Relaxed structures: In0.25Ga0.75As0.75Sb0.25/In0.25Al0.625Ga0.125As0.375Sb0.625 on GaAs0.25Sb0.75(001)

Each layer is strained to the substrate's lattice, and an alloy is one quasirandom cell.

Bulk In0.25Ga0.75As0.75Sb0.25, strained in its (001) plane (12 As, 12 Ga, 4 In and 4 Sb atoms), relaxed in r2SCAN+rVV10:
32
Lattice="8.4782 0 0 0 8.4782 0 0 0 11.5164" pbc="T T T"
Ga 4.327 0.033 0.658
Ga 8.386 0.038 0.705
Ga 4.262 4.21 0.739
Ga 8.453 4.215 0.773
Sb 2.161 0.012 2.119
As 6.31 0.014 2.113
As 2.137 4.23 2.098
As 6.338 4.225 2.099
Ga 6.263 2.15 3.448
Ga 2.215 2.224 3.538
Ga 6.268 6.325 3.462
Ga 2.211 6.255 3.554
Sb 8.448 2.083 4.905
As 4.267 2.238 4.906
As 4.269 6.225 4.954
Sb 8.447 6.403 4.972
In 4.323 0.021 6.341
Ga 4.27 4.192 6.445
Ga 8.372 0.043 6.506
In 8.475 4.203 6.642
Sb 2.058 0.079 7.957
As 6.403 0.102 7.966
As 2.265 4.14 7.975
As 6.227 4.145 7.969
Ga 6.337 2.144 9.405
In 6.344 6.347 9.401
Ga 2.147 2.194 9.493
In 2.138 6.268 9.509
As 4.271 2.134 10.827
As 8.451 2.167 10.819
As 4.277 6.346 10.985
As 8.444 6.331 10.981

Bulk In0.25Al0.625Ga0.125As0.375Sb0.625, strained in its (001) plane (10 Al, 6 As, 2 Ga, 4 In and 10 Sb atoms), relaxed in r2SCAN+rVV10:
32
Lattice="8.4782 0 0 0 8.4782 0 0 0 12.2464" pbc="T T T"
Al 4.309 0.119 0.654
Ga 4.317 4.143 0.672
Al 8.422 4.252 0.765
Al 8.41 8.46 0.768
Sb 2.164 0.038 2.168
Sb 2.166 4.193 2.191
Sb 6.304 0.018 2.363
Sb 6.327 4.209 2.379
In 2.272 6.367 3.91
Al 6.221 6.363 3.89
In 2.144 2.099 4.027
Ga 6.337 2.1 3.97
As 8.347 2.023 5.408
Sb 8.375 6.443 5.382
As 4.377 2.117 5.495
As 4.385 6.358 5.501
Al 4.384 0.002 6.841
Al 4.391 4.236 6.838
Al 8.314 0.102 6.934
In 8.341 4.144 6.937
Sb 2.136 8.442 8.271
As 6.31 0.037 8.41
Sb 2.235 4.283 8.353
As 6.22 4.213 8.485
Al 6.322 6.372 9.746
Al 6.235 2.115 9.849
Al 2.13 6.382 9.914
In 2.233 2.1 10.033
Sb 4.286 6.367 11.437
Sb 8.414 6.358 11.391
As 4.398 2.121 11.489
Sb 8.337 2.117 11.471

A superlattice of the two layers (14 Al, 26 As, 24 Ga, 10 In and 22 Sb atoms), relaxed in r2SCAN:
96
Lattice="8.4782 0 0 0 8.4782 0 0 0 35.6439" pbc="T T T"
Ga 4.357 0.006 0.585
Ga 8.348 0.078 0.747
Ga 4.269 4.232 0.67
Ga 8.457 4.176 0.766
Sb 2.184 0.005 2.068
As 6.278 0.001 2.13
As 2.157 4.227 2.064
As 6.325 4.236 2.079
Ga 6.24 2.155 3.436
Ga 2.245 2.215 3.503
Ga 2.22 6.256 3.524
Ga 6.261 6.318 3.471
Sb 8.458 2.083 4.861
As 4.265 2.237 4.914
As 4.261 6.221 4.953
Sb 8.457 6.401 4.954
In 4.316 0.015 6.345
Ga 4.265 4.192 6.448
Ga 8.373 0.049 6.482
In 0.004 4.195 6.62
Sb 2.049 0.077 7.956
As 6.41 0.098 7.956
As 2.262 4.14 7.976
As 6.235 4.142 7.961
Ga 6.342 2.141 9.402
In 6.349 6.344 9.401
Ga 2.148 2.194 9.492
In 2.139 6.266 9.515
As 4.274 2.126 10.825
As 8.454 2.168 10.821
As 4.282 6.348 10.995
As 8.446 6.318 10.989
Ga 4.323 0.038 12.199
Ga 8.391 0.036 12.209
Ga 4.27 4.2 12.257
Ga 8.451 4.206 12.311
As 6.334 0.019 13.625
As 2.155 4.215 13.624
As 6.329 4.212 13.648
Sb 2.139 0.017 13.652
Ga 6.287 2.122 15.001
Ga 6.27 6.344 14.975
Ga 2.203 2.225 15.089
Ga 2.218 6.246 15.064
As 4.272 2.142 16.45
Sb 8.454 2.139 16.525
As 4.273 6.328 16.467
Sb 8.451 6.331 16.491
Al 4.261 0.019 17.778
Ga 4.299 4.211 17.865
Al 8.451 8.466 18.047
Al 8.428 4.245 18.095
Sb 2.203 0.01 19.421
Sb 6.263 0.015 19.526
Sb 2.194 4.217 19.46
Sb 6.284 4.213 19.614
Al 6.211 6.381 21.106
Ga 6.3 2.084 21.179
In 2.284 6.369 21.19
In 2.165 2.094 21.257
As 8.337 2.02 22.608
Sb 8.361 6.45 22.609
As 4.377 2.113 22.746
As 4.405 6.364 22.754
Al 4.385 0.004 24.091
Al 4.394 4.237 24.083
Al 8.308 0.109 24.157
In 8.336 4.141 24.159
Sb 2.13 8.447 25.505
As 6.315 0.041 25.646
Sb 2.232 4.284 25.595
As 6.223 4.212 25.724
Al 6.319 6.377 26.983
Al 6.237 2.114 27.086
Al 2.133 6.392 27.153
In 2.237 2.095 27.281
Sb 8.41 6.372 28.621
As 4.408 2.109 28.737
Sb 8.332 2.115 28.707
Sb 4.291 6.384 28.686
Ga 4.323 4.143 30.15
Al 4.331 0.124 30.186
Al 8.416 4.262 30.224
Al 8.389 8.464 30.258
Sb 2.142 0.055 31.645
Sb 2.156 4.191 31.638
Sb 6.33 0.03 31.926
Sb 6.338 4.223 31.853
In 2.249 6.364 33.348
Al 6.236 6.334 33.422
In 2.099 2.119 33.498
Ga 6.368 2.158 33.503
As 4.338 2.14 34.925
As 4.33 6.337 34.94
Sb 8.411 6.354 34.916
As 8.371 2.136 34.993
